Relaxed crystal structures

Cu2GeSeS2 (Imm2), relaxed in HSE06:
{"group": "Imm2", "cell": {"a": 3.829, "b": 11.319, "c": 5.456}, "sites": [["Cu", "4d", 0, 0.3233, 0], ["Ge", "2a", 0, 0, 0.0582], ["Se", "2b", 0, 0.5, 0.2774], ["S", "4d", 0, 0.1659, 0.269]]}

Hg2CdSeS2 (Imm2), relaxed in HSE06:
{"group": "Imm2", "cell": {"a": 4.242, "b": 12.722, "c": 5.986}, "sites": [["Hg", "4d", 0, 0.3284, 0], ["Cd", "2a", 0, 0, 0.0201], ["Se", "2b", 0, 0.5, 0.2565], ["S", "4d", 0, 0.167, 0.2561]]}

Hg4SeS3 (P-43m), relaxed in HSE06:
{"group": "P-43m", "cell": {"a": 5.987}, "sites": [["Hg", "4e", 0.2558, 0.2558, 0.2558], ["Se", "1a", 0, 0, 0], ["S", "3c", 0, 0.5, 0.5]]}

Ba2ZrSe2S2 (I4/mmm), relaxed in HSE06:
{"group": "I4/mmm", "cell": {"a": 4.982, "c": 16.42}, "sites": [["Ba", "4e", 0, 0, 0.3615], ["Zr", "2a", 0, 0, 0], ["Se", "4e", 0, 0, 0.1644], ["S", "4c", 0, 0.5, 0]]}
